Relaxed surfaces of Ti7Sn3H2 (Cmmm)

Miller indices refer to the conventional cell with roughly a = 4.2 Å, b = 21.8 Å, c = 4.0 Å. A slab's termination, or an adsorbate's site, needn't be the most stable one. Unless it was free, the lattice is the bulk crystal's, which may come from another functional.

A (010) slab (4 H, 6 Sn and 14 Ti atoms), relaxed in r2SCAN:
24
Lattice="4.1745 0 0 0 7.9485 0 0 0 23.68" pbc="T T F"
Sn 2.087 1.987 7.502
Sn 2.087 5.961 7.502
Ti 0 0 7.574
Ti 0 3.974 7.574
Ti 0 1.987 9.628
Ti 0 5.961 9.628
H 0 0 9.687
Ti 2.087 0 9.684
H 0 3.974 9.687
Ti 2.087 3.974 9.684
Ti 0 0 11.84
Sn 2.087 1.987 11.84
Ti 0 3.974 11.84
Sn 2.087 5.961 11.84
H 0 0 13.993
Ti 2.087 0 13.996
H 0 3.974 13.993
Ti 2.087 3.974 13.996
Ti 0 1.987 14.052
Ti 0 5.961 14.052
Ti 0 0 16.106
Ti 0 3.974 16.106
Sn 2.087 1.987 16.178
Sn 2.087 5.961 16.178
